Relaxed crystal structures

Y3SbSe6 (C2/m), relaxed in r2SCAN+rVV10:
{"group": "C2/m", "cell": {"a": 21.235, "b": 4.054, "c": 13.798, "beta": 102.29}, "sites": [["Sb", "4i", 0.205, 0, 0.8712], ["Y", "4i", 0.9576, 0, 0.6174], ["Y", "4i", 0.7112, 0, 0.3685], ["Y", "4i", 0.4625, 0, 0.1221], ["Se", "4i", 0.3312, 0, 0.0102], ["Se", "4i", 0.0785, 0, 0.7616], ["Se", "4i", 0.8292, 0, 0.5119], ["Se", "4i", 0.5798, 0, 0.2625], ["Se", "4i", 0.7515, 0, 0.7506], ["Se", "2d", 0, 0.5, 0.5], ["Se", "2a", 0, 0, 0]]}

SbAs3Se6 (P1), relaxed in r2SCAN+rVV10:
{"group": "P1", "cell": {"a": 12.317, "b": 10.079, "c": 4.322, "alpha": 89.64, "beta": 90.52, "gamma": 90.15}, "sites": [["Sb", "1a", 0.258, 0.183, 0.89], ["Sb", "1a", 0.4955, 0.3365, 0.375], ["As", "1a", 0.7372, 0.8021, 0.0826], ["As", "1a", 0.236, 0.6956, 0.588], ["As", "1a", 0.768, 0.3012, 0.3233], ["As", "1a", 0.5121, 0.6819, 0.5899], ["As", "1a", 0.0121, 0.8205, 0.0882], ["As", "1a", 0.9849, 0.1766, 0.8192], ["Se", "1a", 0.405, 0.1113, 0.4899], ["Se", "1a", 0.6017, 0.8829, 0.4372], ["Se", "1a", 0.0996, 0.6182, -0.0521], ["Se", "1a", 0.9013, 0.3805, 0.96], ["Se", "1a", 0.3432, 0.4158, -0.0158], ["Se", "1a", 0.6522, 0.5945, 0.941], ["Se", "1a", 0.1521, 0.9042, 0.4436], ["Se", "1a", 0.8475, 0.0911, 0.4637], ["Se", "1a", 0.1159, 0.2983, 0.5068], ["Se", "1a", 0.879, 0.6999, 0.4043], ["Se", "1a", 0.3787, 0.7976, 0.9083], ["Se", "1a", 0.6266, 0.2007, 0.006]]}

Y3SbSe6 (P21/m), relaxed in r2SCAN+rVV10:
{"group": "P2_1/m", "cell": {"a": 12.277, "b": 4.087, "c": 12.277, "beta": 109.56}, "sites": [["Sb", "2e", 0.9771, 0.25, 0.1217], ["Y", "2e", 0.6251, 0.25, 0.1184], ["Y", "2e", 0.8734, 0.75, 0.3802], ["Y", "2e", 0.5255, 0.75, 0.3763], ["Se", "2e", 0.8745, 0.25, 0.8814], ["Se", "2e", 0.7931, 0.75, 0.1315], ["Se", "2e", 0.4675, 0.75, 0.1248], ["Se", "2e", 0.7017, 0.25, 0.368], ["Se", "2e", 0.0312, 0.25, 0.3767], ["Se", "2e", 0.3773, 0.25, 0.3818]]}

Y3SbSe6 (Pm), relaxed in r2SCAN+rVV10:
{"group": "Pm", "cell": {"a": 12.289, "b": 4.052, "c": 12.178, "beta": 109.04}, "sites": [["Sb", "1a", 0.008, 0, 0.996], ["Sb", "1b", 0.2769, 0.5, 0.2657], ["Y", "1a", 0.6213, 0, 0.018], ["Y", "1b", 0.8905, 0.5, 0.2532], ["Y", "1a", 0.1448, 0, 0.5135], ["Y", "1a", 0.7957, 0, 0.5068], ["Y", "1b", 0.375, 0.5, 0.7663], ["Y", "1b", 0.715, 0.5, 0.7548], ["Se", "1b", 0.1511, 0.5, -0.0038], ["Se", "1b", 0.4679, 0.5, 1.0071], ["Se", "1b", 0.7947, 0.5, 0.0071], ["Se", "1a", 0.4125, 0, 0.2623], ["Se", "1a", 0.0561, 0, 0.2596], ["Se", "1a", 0.7324, 0, 0.2616], ["Se", "1b", 0.3019, 0.5, 0.5103], ["Se", "1b", 0.6475, 0.5, 0.5162], ["Se", "1b", -0.0311, 0.5, 0.5033], ["Se", "1a", 0.2185, 0, 0.7515], ["Se", "1a", 0.5515, 0, 0.7649], ["Se", "1a", 0.8797, 0, 0.7596]]}

SbAs3Se6 (Pm), relaxed in r2SCAN+rVV10:
{"group": "Pm", "cell": {"a": 13.415, "b": 3.81, "c": 10.854, "beta": 115.83}, "sites": [["Sb", "1b", 0.145, 0.5, 0.2], ["Sb", "1a", 0.405, 0, 0.157], ["As", "1b", 0.639, 0.5, 0.1335], ["As", "1a", 0.8747, 0, 0.1496], ["As", "1b", 0.8431, 0.5, 0.7826], ["As", "1a", 0.5853, 0, 0.7441], ["As", "1b", 0.3106, 0.5, 0.7785], ["As", "1a", 0.0742, 0, 0.7851], ["Se", "1a", 0.9828, 0, -0.051], ["Se", "1b", 0.2242, 0.5, 0.9404], ["Se", "1a", 0.492, 0, -0.0246], ["Se", "1b", 0.7415, 0.5, -0.0196], ["Se", "1a", 0.2801, 0, 0.3531], ["Se", "1b", 0.5426, 0.5, 0.3135], ["Se", "1a", 0.774, 0, 0.292], ["Se", "1b", 0.0114, 0.5, 0.319], ["Se", "1a", 0.7049, 0, 0.6242], ["Se", "1b", 0.4623, 0.5, 0.6146], ["Se", "1a", 0.1944, 0, 0.6292], ["Se", "1b", 0.9394, 0.5, 0.6312]]}

SbAs3Se6 (Cm), relaxed in r2SCAN+rVV10:
{"group": "Cm", "cell": {"a": 22.197, "b": 3.814, "c": 13.363, "beta": 118.26}, "sites": [["Sb", "2a", 0.099, 0.5, 0.0037], ["Sb", "2a", 0.0836, 0, 0.7215], ["As", "2a", 0.0707, 0.5, 0.4654], ["As", "2a", 0.081, 0, 0.2427], ["As", "2a", 0.8952, 0.5, 1.0009], ["As", "2a", 0.8807, 0, 0.2372], ["As", "2a", 0.8947, 0.5, 0.5236], ["As", "2a", 0.8988, 0, 0.7703], ["Se", "2a", 0.9789, 0, 0.9848], ["Se", "2a", 0.9758, 0.5, 0.737], ["Se", "2a", 0.9923, 0, 0.4942], ["Se", "2a", 0.9947, 0.5, 0.2499], ["Se", "2a", 0.1763, 0, 0.9826], ["Se", "2a", 0.162, 0.5, 0.7011], ["Se", "2a", 0.1512, 0, 0.4499], ["Se", "2a", 0.1628, 0.5, 0.2287], ["Se", "2a", 0.8184, 0, 0.0253], ["Se", "2a", 0.8162, 0.5, 0.2666], ["Se", "2a", 0.8201, 0, 0.5289], ["Se", "2a", 0.8213, 0.5, 0.7911]]}

SbAs3Se6 (P21), relaxed in r2SCAN+rVV10:
{"group": "P2_1", "cell": {"a": 11.764, "b": 4.291, "c": 12.16, "beta": 117.86}, "sites": [["Sb", "2a", 0.0809, 0, 0.155], ["As", "2a", 0.0837, 0.5717, 0.6403], ["As", "2a", 0.356, 0.5602, 0.9193], ["As", "2a", 0.3586, 0.061, 0.4247], ["Se", "2a", 0.0997, 0.4296, 0.4563], ["Se", "2a", 0.1107, 0.9005, 0.96], ["Se", "2a", 0.2763, 0.8902, 0.7299], ["Se", "2a", 0.2794, 0.3827, 0.236], ["Se", "2a", 0.4498, 0.9272, 0.0901], ["Se", "2a", 0.453, 0.4284, 0.5936]]}

SbAs3Se6 (P21), relaxed in r2SCAN:
{"group": "P2_1", "cell": {"a": 12.052, "b": 4.646, "c": 12.474, "beta": 121.45}, "sites": [["Sb", "2a", 0.0452, 0, 0.1497], ["As", "2a", 0.0754, 0.8503, 0.6394], ["As", "2a", 0.3609, 0.8552, 0.9221], ["As", "2a", 0.3614, 0.048, 0.4515], ["Se", "2a", 0.104, 0.6803, 0.4731], ["Se", "2a", 0.1291, 0.8719, 1.0014], ["Se", "2a", 0.2678, 1.1511, 0.7325], ["Se", "2a", 0.2422, 0.3558, 0.2677], ["Se", "2a", 0.4542, 1.2114, 0.0889], ["Se", "2a", 0.4896, 0.3987, 0.6116]]}

SbAs3Se6 (P21), relaxed in LDA:
{"group": "P2_1", "cell": {"a": 11.21, "b": 3.908, "c": 11.831, "beta": 115.13}, "sites": [["Sb", "2a", 0.077, 0, 0.1633], ["As", "2a", 0.0775, 0.5379, 0.6441], ["As", "2a", 0.349, 0.534, 0.9292], ["As", "2a", 0.353, 0.0798, 0.4262], ["Se", "2a", 0.1109, 0.4422, 0.456], ["Se", "2a", 0.1167, 0.9629, 0.9613], ["Se", "2a", 0.2688, 0.9216, 0.7372], ["Se", "2a", 0.2808, 0.4577, 0.2332], ["Se", "2a", 0.4501, 0.9519, 0.0972], ["Se", "2a", 0.4428, 0.5045, 0.594]]}
